Relaxed structures: amorphous Ge50Te33S17

A learned potential made each cell by melting and quenching, and DFT then relaxed it at 0 K.

A cell of the glass, with its volume free (50 Ge, 17 S and 33 Te atoms), relaxed in r2SCAN+rVV10:
100
Lattice="14.026 0 0 0 14.026 0 0 0 14.026" pbc="T T T"
S 3.696 1.133 0.013
Te 13.694 5.013 0.726
Ge 9.522 0.577 0.785
Ge 10.987 5.209 0.875
Ge 7.962 7.557 1.319
Ge 3.339 9.643 1.389
Te 12.185 1.318 1.546
Te 0.68 9.452 1.81
Te 3.382 4.332 1.92
Ge 6.493 11.733 2.038
Te 10.637 7.858 2.103
Te 9.624 12.115 2.116
Ge 6.489 1.164 2.193
Ge 3.881 1.596 2.32
Te 3.701 12.011 2.55
S 8.642 1.839 2.728
Te 7.475 5.258 2.783
Ge 12.195 12.938 2.761
Ge 0.661 11.99 3.013
Te 0.739 1.56 3.056
Ge 13.893 5.756 3.203
Ge 4.401 8.257 3.163
Ge 5.031 5.85 3.426
Te 6.828 9.305 3.355
Ge 1.511 4.052 3.789
S 6.511 13.422 3.769
Te 11.73 4.482 4.132
Ge 0.398 8.12 4.244
Ge 8.844 13.887 4.204
Ge 11.762 9.338 4.535
Ge 9.928 6.61 4.56
S 11.702 13.92 4.865
Te 2.939 8.482 5.268
Te 5.75 2.608 5.376
Ge 13.896 0.533 5.499
Te 0.099 11.073 5.565
Te 9.589 10.938 5.731
Ge 4.82 5.071 5.797
Ge 8.47 2.521 6.038
Ge 2.428 4.453 6.019
S 11.36 7.761 6.14
S 2.762 0.651 6.501
S 6.93 8.156 6.471
Ge 11.786 12.296 6.726
Ge 12.212 4.932 6.815
Te 0.583 6.156 6.756
Te 5.301 11.751 6.945
Te 13.303 2.417 7.325
Ge 1.894 2.542 7.394
Te 8.793 4.955 7.367
Ge 6.435 6.214 7.412
Ge 1.131 13.093 7.391
Ge 9.033 8.925 7.576
S 7.881 0.977 7.738
Ge 5.376 1.001 7.792
Ge 7.157 10.599 8.487
Ge 3.152 11.755 8.462
S 3.26 6.967 8.922
Te 0.285 9.181 8.902
S 10.884 0.769 8.954
Te 5.097 3.335 9.459
S 12.064 6.509 9.477
Te 11.059 10.616 9.456
Ge 2.968 9.398 9.587
Ge 2.504 3.088 9.673
Ge 5.489 6.5 9.767
Ge 8.784 1.144 9.895
Ge 8.993 3.984 10.043
Ge 1.811 5.521 10.03
S 0.16 13.945 10.028
Te 5.769 9.153 10.278
Te 7.41 12.612 10.343
Ge 13.97 7.12 10.531
Te 3.825 13.424 10.504
Ge 12.244 0.847 10.72
Ge 11.236 4.873 10.834
Te 8.111 6.339 10.934
Ge 13.339 10.915 11.04
Ge 1.852 1.089 11.113
Ge 9.567 11.6 11.365
Te 13.142 3.199 11.529
Ge 10.706 8.408 11.539
Ge 7.011 2.059 11.942
Ge 4.671 5.93 12.11
Te 2.314 9.691 12.139
S 2.475 5.566 12.248
Te 11.242 13.24 12.603
S 11.14 6.235 12.708
S 12.572 9.417 12.743
Te 9.417 2.971 12.968
Ge 0.294 7.754 13.037
Te 8.8 9.809 13.069
Ge 4.808 9.66 13.229
Te 5.829 4.01 13.496
Ge 8.176 5.372 13.518
Ge 1.274 1.264 13.649
S 5.207 7.405 13.73
Ge 3.289 12.722 13.746
S 0.992 12.994 13.835
Te 7.037 13.94 13.78

A cell of the glass, with its volume free (50 Ge, 17 S and 33 Te atoms), relaxed in r2SCAN+rVV10:
100
Lattice="14.0925 0 0 0 14.0925 0 0 0 14.0925" pbc="T T T"
S 11.799 1.83 0.022
Ge 4.381 10.661 0.138
Ge 11.006 3.915 0.37
Ge 12.303 7.703 0.451
Te 9.677 7.359 0.919
S 12.171 12.858 1.108
Ge 5.474 5.458 1.186
S 5.108 8.857 1.405
Te 1.066 0.715 1.456
S 5.914 0.99 1.528
S 3.392 12.013 1.75
Ge 6.682 12.944 1.706
Ge 9.232 10.213 1.907
Ge 12.467 0.929 2.076
Ge 2.822 8.393 2.108
Te 9.217 13.189 2.075
Ge 1.001 12.142 2.219
Ge 3.906 2.073 2.455
Te 13.615 7.017 2.629
Ge 6.982 4.26 2.832
Te 3.278 5.816 2.756
Ge 8.853 2.484 2.905
Te 11.109 4.082 3.066
Ge 10.131 6.578 3.339
Te 11.633 10.44 3.257
S 6.377 11.742 3.56
Ge 4.157 11.661 3.943
S 5.34 3.263 4.163
Te 7.726 6.333 4.395
Ge 11.873 8.078 4.387
Te 3.265 0.036 4.481
Ge 3.172 9.38 4.497
Te 0.526 2.31 4.923
Ge 0.203 5.032 4.99
Ge 7.444 0.486 5.061
Ge 4.61 5.403 5.177
S 8.769 2.483 5.297
Ge 9.846 12.003 5.407
Te 0.884 10.189 5.455
Ge 13.262 13.977 5.611
Te 8.478 9.713 5.838
Ge 5.198 0.404 6.286
Ge 8.986 4.705 6.297
Te 4.661 8.452 6.455
S 12.644 5.16 6.609
Te 2.372 4.866 6.712
Ge 12.468 7.403 6.846
S 8.498 13.618 6.98
Te 4.841 12.004 7.072
S 12.024 1 7.312
Te 11.734 11.167 7.291
Te 1.273 13.676 7.431
Te 6.706 5.002 7.634
Ge 0.525 8.755 7.63
Ge 0.154 2.121 7.689
Ge 2.626 7.312 7.708
S 10.5 7.52 8.032
Te 4.195 1.836 8.243
Ge 7.191 12.191 8.166
Ge 8.394 10.074 8.44
Ge 12.129 13.323 8.83
S 0.118 5.987 9.617
S 3.596 6.731 9.648
Te 6.47 8.79 9.569
Ge 0.584 10.483 9.576
Ge 10.573 10.358 9.708
Ge 8.085 4.851 9.798
Ge 10.271 6.169 9.866
Ge 0.329 13.028 9.87
Te 8.598 2.263 10.019
Ge 3.637 13.095 9.986
Ge 5.907 1.722 10.334
Te 3.165 10.265 10.337
Te 10.077 13.101 10.363
Te 6.397 13.108 10.538
Te 2.473 3.199 10.602
Te 12.308 2.63 10.652
Ge 12.413 5.228 10.786
Ge 1.965 5.847 10.995
Te 13.279 8.921 11.157
S 6.672 5.506 11.367
S 9.763 7.509 11.567
Ge 7.435 7.666 11.869
Ge 0.437 2.447 12.077
Ge 8.411 1.454 12.731
Te 3.491 13.809 12.69
Ge 0.877 0.048 12.847
Ge 2.241 10.301 12.833
Ge 5.762 1.513 13.11
Ge 12.542 5.54 13.289
Te 9.929 10.633 13.312
Te 2.079 7.595 13.388
Ge 12.52 9.976 13.388
Ge 5.102 7.386 13.583
Ge 10.346 13.427 13.632
Te 4.296 3.629 13.806
Te 8.494 3.87 13.801
S 6.363 11.763 13.921
Te 0.616 4.278 14.011
Ge 14.03 11.917 13.996

A cell of the glass, with its volume free (50 Ge, 17 S and 33 Te atoms), relaxed in r2SCAN+rVV10:
100
Lattice="14.0946 0 0 0 14.0946 0 0 0 14.0946" pbc="T T T"
S 10.432 6.221 0.329
Ge 10.508 13.112 0.26
Ge 8.586 11.51 0.391
Te 1.465 10.163 0.546
Te 7.197 1.348 0.94
Ge 8.938 4.63 0.992
Ge 3.024 4.991 0.974
S 13.513 3.37 1.212
Ge 9.649 2.231 1.427
Te 3.305 2.442 1.537
Ge 9.768 8.222 1.627
Ge 12.531 5.874 1.762
Te 5.328 5.942 1.882
Ge 6.449 9.36 2.148
Ge 2.676 12.232 2.068
Ge 0.159 13.65 2.14
Te 12.4 8.644 2.353
S 7.797 11.203 2.434
Te 11.75 12.669 2.476
Ge 13.338 1.814 2.812
S 4.469 10.625 2.812
Te 1.425 5.899 2.924
Ge 2.859 8.412 2.927
Ge 6.822 1.117 3.462
Ge 8.518 5.104 3.46
Ge 10.919 2.072 3.638
Te 4.391 0.185 3.879
Te 11.081 4.749 4.109
S 8.344 13.87 4.362
Ge 10.69 8.025 4.478
Ge 1.911 11.492 4.488
Ge 2.87 4.311 4.621
S 1.319 9.223 4.638
Ge 5.528 11.763 4.637
Te 6.891 3.39 4.707
S 4.371 7.564 4.666
Ge 6.267 8.974 4.664
Te 0.556 2.725 5.035
Te 10.357 10.62 5.076
Te 7.937 6.973 5.272
S 0.184 12.733 5.384
Ge 9.272 1.535 5.593
S 3.568 11.613 6.134
Ge 1.298 0.416 6.25
Ge 2.816 8.189 6.395
S 2.4 5.756 6.508
Ge 3.833 14.036 6.692
Te 12.183 7.17 6.83
Te 11.174 13.877 6.833
Ge 4.818 5.535 6.945
S 12.082 3.482 7.407
Ge 9.603 10.226 7.471
Te 8.397 4.663 7.763
Te 4.853 2.992 7.891
Te 7.268 9.152 7.906
Te 7.024 13.369 7.895
Ge 10.91 5.27 8.152
Ge 9.471 12.54 8.319
Ge 11.539 9.102 8.513
Ge 0.665 0.981 8.633
Ge 11.074 1.836 8.559
S 1.195 3.149 8.686
Te 13.641 10.567 8.663
Te 4.769 6.938 9.34
Ge 5.998 11.155 9.31
Ge 8.815 2.632 9.373
Te 0.663 6.69 9.497
Te 2.564 13.524 9.632
Ge 3.09 3.134 9.925
Ge 6.763 1.137 9.989
Te 12.733 0.791 10.269
Ge 6.905 5.545 10.494
Ge 2.876 5.601 10.614
Ge 11.275 5.678 10.554
Ge 9.343 12.677 10.813
Te 10.819 8.257 10.868
Ge 0.083 9.018 10.931
Te 2.902 9.734 10.906
S 7.755 10.896 10.988
Ge 4.119 1.019 11.235
Ge 13.525 4.962 11.303
Te 9.645 3.891 11.593
S 8.156 0.228 11.681
Te 5.482 3.82 12.205
Te 11.504 12.081 12.15
S 1.433 3.249 12.419
Ge 2.189 11.92 12.416
Te 7.379 7.438 12.583
Ge 13.289 2.661 13.03
Ge 2.428 6.328 13.029
Ge 6.644 11.276 12.979
Ge 2.502 1.465 13.287
Te 13.954 6.788 13.295
Ge 3.295 8.695 13.323
Te 4.666 12.908 13.29
Te 0.203 0.04 13.584
S 10.711 1.199 13.798
Ge 5.74 9.115 13.803
Ge 6.792 5.226 13.948
S 9.836 9.72 13.936

A cell of the glass, with its volume free (50 Ge, 17 S and 33 Te atoms), relaxed in r2SCAN+rVV10:
100
Lattice="13.9923 0 0 0 13.9923 0 0 0 13.9923" pbc="T T T"
Ge 1.487 1.657 0.136
S 11.535 0.573 0.242
S 9.506 5.588 0.177
Ge 10.914 2.723 0.397
Te 2.423 8.649 0.428
Ge 5.751 9.134 0.356
Ge 3.525 3.014 0.589
Te 5.972 11.879 0.588
Te 12.362 8.094 0.699
Ge 9.606 13.262 0.665
Te 8.445 8.966 0.795
Ge 0.327 13.667 1.207
Ge 6.611 3.269 1.339
Te 12.687 4.119 1.768
Ge 5.892 5.772 1.838
Ge 8.358 6.579 1.864
Te 2.623 5.033 2.053
Ge 0.408 9.33 2.107
Te 5.062 1.415 2.163
Te 10.989 11.305 2.321
Te 9.046 3.012 2.41
Te 2.568 12.715 2.451
Te 5.027 8.251 2.882
Ge 9.412 0.41 2.989
Ge 12.8 12.983 3.087
Te 10.041 7.1 3.813
S 0.988 7.817 3.796
Ge 7.139 9.682 4.016
Ge 0.731 11.669 4.04
Te 11.683 1.111 4.178
Ge 4.132 3.55 4.57
Ge 9.807 10.278 4.679
Te 6.046 12.354 4.734
S 0.975 1.473 4.81
Ge 8.221 13.819 5.073
S 6.201 4.922 5.164
Ge 10.063 4.833 5.318
Ge 1.315 9.458 5.274
S 3.511 10.121 5.567
Te 12.75 5.319 5.676
Ge 1.249 13.385 5.748
Ge 4.983 6.901 5.819
S 4.81 1.705 5.94
Te 12.244 9.616 5.85
S 9.73 12.303 6.026
S 6.776 8.602 6.126
Te 2.414 4.818 6.351
Ge 9.057 8.378 6.641
Te 8.35 1.888 6.717
Ge 1.035 2.673 6.739
Ge 3.489 13.933 6.736
S 1.09 8.231 7.335
Ge 6.803 4.462 7.434
Ge 5.654 12.665 7.433
Ge 11.174 1.241 7.547
Ge 12.718 7.343 7.548
Ge 12.76 3.412 7.604
Te 9.213 5.905 7.737
Ge 4.348 10.493 7.674
Ge 8.134 11.604 7.845
Te 13.47 13.351 7.808
Ge 4.338 2.871 8.125
S 2.365 1.412 8.21
Ge 12.124 11.038 8.224
Te 4.956 6.286 8.578
S 9.152 9.684 8.736
Ge 0.353 9.862 8.833
Te 2.402 11.584 9.136
S 9.233 13.204 9.139
Ge 5.423 8.771 9.151
Te 13.856 4.896 9.626
Te 5.56 0.892 9.75
Ge 8.299 1.402 9.898
Ge 11.098 12.599 10.388
Te 11.565 1.46 10.487
Ge 7.483 9.339 10.49
S 6.419 11.455 10.52
Ge 1.089 2.446 10.739
S 3.111 3.794 10.721
Te 8.263 4.296 11.014
Te 10.918 7.5 10.97
Te 0.651 8.322 10.988
S 4.269 8.592 11.13
Ge 2.653 10.089 11.452
Ge 12.193 5.362 11.727
Ge 4.43 2.311 11.774
Ge 10.607 3.445 11.961
Te 2.763 0.263 12.231
Ge 12.413 9.428 12.308
Te 9.874 11.145 12.319
Ge 7.395 12.191 12.395
Ge 8.472 6.95 12.533
Te 7.881 0.751 12.642
S 0.233 3.032 12.861
Ge 6.318 3.629 12.872
Te 5.544 6.169 13.203
Te 13.949 11.983 13.182
Ge 2.097 5.991 13.503
Ge 2.6 11.415 13.647
Ge 13.534 5.801 13.863

A cell of the glass, with its volume free (50 Ge, 17 S and 33 Te atoms), relaxed in r2SCAN+rVV10:
100
Lattice="14.0391 0 0 0 14.0391 0 0 0 14.0391" pbc="T T T"
Ge 1.434 4.715 0.049
Ge 5.676 3.921 0.093
Te 8.675 8.386 0.179
Te 6.672 12.087 0.197
Te 2.632 7 0.574
Ge 7.93 0.227 0.853
Ge 12.573 6.814 1.204
Te 11.453 1.571 1.335
Ge 1.645 10.628 1.432
Ge 1.819 0.039 1.583
Te 6.433 2.063 1.881
S 0.131 12.43 1.928
Ge 10.195 7.218 1.979
Te 9.287 4.678 2.222
Te 6.302 6.622 2.155
Ge 5.309 9.212 2.235
Ge 0.105 4.12 2.285
S 3.56 3.706 2.393
Ge 7.454 10.749 2.373
Te 10.169 11.293 2.401
Ge 4.62 13.733 2.363
Ge 9.76 14.01 2.487
Ge 3.843 5.896 2.647
S 3.399 11.605 2.724
Ge 11.676 3.67 2.93
Te 0.579 1.775 3.52
S 13.059 8.592 3.529
Ge 1.32 9.006 3.519
S 9.67 7.982 4.048
S 0.631 5.325 4.21
Te 6.611 12.571 4.184
Ge 8.274 6.114 4.426
Ge 2.415 6.907 4.391
S 4.796 8.986 4.442
S 3.911 0.84 4.491
Ge 12.487 6.427 4.49
Ge 2.833 2.966 4.581
Te 9.23 1.095 4.81
Ge 12.724 10.703 4.84
Ge 4.201 11.204 4.969
Ge 11.228 2.822 5.246
Ge 5.981 1.241 5.628
Te 5.814 4.028 5.583
Te 1.24 10.412 5.816
Ge 10.212 12.105 5.893
S 10.03 4.671 6.027
S 13.032 6.923 6.654
S 11.389 10.062 6.686
Te 3.036 6.515 6.892
Ge 2.545 13.525 7.036
Te 7.025 7.582 7.099
Te 0.988 1.812 7.442
Ge 12.374 2.017 7.363
Te 8.03 11.61 7.385
Ge 11.294 5.877 7.575
Ge 11.311 13.737 7.59
Ge 4.033 3.566 7.68
Ge 7.372 4.633 7.857
Ge 1.939 8.744 7.946
Te 4.281 10.266 8.047
S 13.284 12.695 8.027
Te 4.771 0.742 8.099
Ge 9.406 7.515 8.293
Te 8.553 2.13 8.48
Ge 12.812 10.421 8.596
Ge 12.006 3.907 9.013
Ge 9.116 9.93 9.066
Ge 5.611 8.4 9.242
S 2.174 12.596 9.275
S 5.561 4.273 9.398
Ge 10.254 13.271 9.843
Ge 0.426 0.018 9.895
Te 0.348 4.162 10.1
S 12.436 7.632 10.137
Ge 6.407 2.148 10.234
S 10.91 10.966 10.164
Ge 9.959 3.476 10.392
Te 8.72 6.084 10.396
Te 3.719 6.974 10.417
Ge 4.356 12.436 10.376
Ge 2.153 9.249 10.583
Te 7.235 9.605 10.912
Te 7.833 13.303 10.878
Ge 2.189 1.411 11.524
Te 11.306 0.864 11.698
Ge 0.034 7.99 11.65
Ge 10.72 7.512 11.777
Te 0.268 11.9 11.928
Ge 13.97 5.541 12.281
S 3.834 13.984 12.282
Te 3.993 10.337 12.378
Te 7.855 3.4 12.516
Te 3.385 3.647 12.505
Ge 8.823 0.919 12.683
Te 11.51 5.208 13.152
Ge 2.514 12.324 13.388
Te 0.452 1.381 13.637
Ge 10.243 10.521 13.709
Te 12.758 9.13 13.871
Ge 12.887 13.13 13.908

A cell of the glass, with its volume free (50 Ge, 17 S and 33 Te atoms), relaxed in r2SCAN+rVV10:
100
Lattice="14.0458 0 0 0 14.0458 0 0 0 14.0458" pbc="T T T"
S 0.191 1.859 0.112
Ge 13.79 13.709 0.051
Te 4.307 2.109 0.401
Ge 9.601 4.763 0.361
Ge 7.652 1.61 0.758
Te 12.873 8.915 1.026
Ge 7.121 9.48 1.25
Te 10.18 2.425 1.414
Te 11.622 12.861 1.384
Ge 6.253 7.148 1.489
Ge 1.243 10.058 1.6
Te 1.816 12.769 1.643
Ge 1.911 1.682 1.671
Ge 5 13.142 1.822
S 13.233 4.903 2.159
Ge 8.22 5.814 2.228
Te 7.832 13.197 2.178
S 4.657 11.043 2.882
Ge 0.599 3.386 3.014
S 7.301 3.987 3.324
Te 4.392 6.923 3.277
Te 10.319 6.85 3.378
Ge 4.859 4.085 3.641
Ge 11.54 4.276 3.709
Te 7.988 9.418 3.832
Te 12.921 1.594 3.914
Te 4.313 0.848 4.065
Te 1.572 9.37 4.05
Ge 2.803 11.84 4.247
Te 8.931 1.02 4.728
Ge 6.243 11.29 4.681
Te 11.726 10.643 4.759
Ge 8.856 3.742 5.232
Te 1.501 4.588 5.25
Ge 6.134 7.588 5.445
Ge 13.02 5.186 5.624
Ge 12.095 13.15 5.717
S 12.734 7.481 5.754
S 0.499 13.167 5.925
S 5.034 9.643 6.041
Ge 0.694 1.699 6.091
Ge 10.304 7.439 6.15
Ge 4.893 4.202 6.27
Ge 5.078 0.409 6.499
Ge 7.544 0.138 6.703
S 7.109 4.37 6.846
Te 8.346 11.683 7.127
Ge 10.936 10.044 7.196
Te 4.025 6.463 7.431
S 3.926 12.719 7.386
S 10.136 5.535 7.537
Te 1.436 9.539 7.583
Ge 4.494 2.346 7.882
Ge 12.241 4.73 7.875
Ge 12.998 8.554 7.883
Ge 6.268 10.041 8.045
Ge 0.586 12.177 7.963
Te 12.691 2.108 8.157
S 7.518 8.082 8.167
S 2.308 1.849 8.271
Te 12.043 12.296 8.473
Te 8.685 1.485 8.632
Ge 2.486 13.674 8.876
Ge 6.15 6.439 9.113
Ge 7.616 4.225 9.277
Ge 12.977 6.503 9.405
S 6.245 13.044 9.828
Ge 8.629 13.032 9.78
Ge 5.684 2.705 10.062
Ge 2.36 8.828 10.162
S 3.394 10.976 10.239
Te 1.111 5.376 10.255
Te 9.065 10.098 10.598
Ge 5.8 10.79 10.624
Ge 13.779 2.166 10.78
S 3.893 4.071 10.809
Te 0.061 9.99 11.171
Te 11.218 3.117 11.3
Te 2.849 0.264 11.42
Te 11.408 7.14 11.431
Ge 8.364 7.642 11.542
Te 5.481 7.763 11.455
Te 13.007 13.505 11.479
Ge 5.62 0.539 11.589
Ge 2.519 11.635 12.331
Te 8.584 0.229 12.484
Te 7.676 4.299 12.618
Ge 0.307 5.63 12.722
Ge 3.893 4.259 13.023
Ge 11.818 5.042 13.018
Ge 0.318 8.13 13.021
Ge 9.626 10.444 13.126
Ge 11.161 0.957 13.222
Te 5.248 11.619 13.334
Ge 5.714 5.912 13.405
Ge 12.037 11.026 13.484
S 8.925 8.374 13.885
Te 2.757 8.752 13.85
Ge 7.83 12.013 13.869
S 1.962 4.911 14.035
